Relaxed crystal structures

Hg2P2Se6 (R-3), relaxed in r2SCAN+rVV10:
{"group": "R-3", "cell": {"a": 6.62, "c": 20.127}, "sites": [["Hg", "6c", 0, 0, 0.2303], ["P", "6c", 0, 0, 0.444], ["Se", "18f", 0.0612, 0.3439, 0.5869]]}

TlAuSe3 (C2/c), relaxed in r2SCAN+rVV10:
{"group": "C2/c", "cell": {"a": 6.665, "b": 11.377, "c": 7.36, "beta": 103.04}, "sites": [["Tl", "4e", 0, 0.3378, 0.25], ["Au", "4e", 0, 0.0704, 0.25], ["Se", "4e", 0, 0.7052, 0.25], ["Se", "8f", 0.746, 0.0744, 0.4423]]}

CsAuSe3 (C2/c), relaxed in r2SCAN+rVV10:
{"group": "C2/c", "cell": {"a": 6.533, "b": 13.52, "c": 7.588, "beta": 111.59}, "sites": [["Cs", "4e", 0, 0.3485, 0.25], ["Au", "4e", 0, 0.0748, 0.25], ["Se", "4e", 0, 0.6967, 0.25], ["Se", "8f", 0.7811, 0.087, 0.4465]]}

LuBiSe3 (Cmc21), relaxed in r2SCAN+rVV10:
{"group": "Cmc2_1", "cell": {"a": 4.058, "b": 13.299, "c": 10.306}, "sites": [["Lu", "4a", 0, 0.0052, 0], ["Bi", "4a", 0, 0.7198, 0.324], ["Se", "4a", 0, 0.0779, 0.2552], ["Se", "4a", 0, 0.3662, 0.0645], ["Se", "4a", 0, 0.3603, 0.4376]]}

LuBiSe3 (P21/m), relaxed in r2SCAN+rVV10:
{"group": "P2_1/m", "cell": {"a": 7.19, "b": 4.051, "c": 9.782, "beta": 90.14}, "sites": [["Lu", "2e", 0.0728, 0.75, 0.3178], ["Bi", "2e", 0.5806, 0.25, 0.2981], ["Se", "2e", 0.2263, 0.25, 0.4925], ["Se", "2e", 0.3993, 0.75, 0.1554], ["Se", "2e", 0.9152, 0.25, 0.1627]]}

Pb2P2Se6 (R-3), relaxed in r2SCAN+rVV10:
{"group": "R-3", "cell": {"a": 6.944, "c": 19.997}, "sites": [["Pb", "6c", 0, 0, 0.1923], ["P", "6c", 0, 0, 0.4438], ["Se", "18f", 0.0721, 0.3317, 0.5887]]}

PbHfSe3 (P21/m), relaxed in r2SCAN+rVV10:
{"group": "P2_1/m", "cell": {"a": 7.484, "b": 3.882, "c": 9.945, "beta": 92.94}, "sites": [["Hf", "2e", 0.0922, 0.75, 0.1544], ["Pb", "2e", 0.2591, 0.25, 0.4771], ["Se", "2e", 0.2157, 0.25, 0.0008], ["Se", "2e", 0.9407, 0.25, 0.301], ["Se", "2e", 0.3977, 0.75, 0.2999]]}

LuBiSe3 (C2/m), relaxed in r2SCAN+rVV10:
{"group": "C2/m", "cell": {"a": 14.96, "b": 4.065, "c": 9.487, "beta": 94.42}, "sites": [["Bi", "4i", 0.6189, 0, 0.4784], ["Lu", "4i", 0.1899, 0, 0.1312], ["Se", "4i", 0.0402, 0, 0.3056], ["Se", "4i", 0.764, 0, 0.3292], ["Se", "4i", 0.3635, 0, 0.0445]]}

LuBiSe3 (C2/m), relaxed in r2SCAN+rVV10:
{"group": "C2/m", "cell": {"a": 21.7, "b": 4.054, "c": 6.921, "beta": 108.66}, "sites": [["Lu", "2c", 0, 0, 0.5], ["Lu", "2b", 0, 0.5, 0], ["Bi", "4i", 0.3246, 0, 0.4696], ["Se", "4i", 0.7467, 0, 0.2377], ["Se", "4i", 0.4236, 0, 0.2549], ["Se", "4i", 0.9232, 0, 0.7597]]}
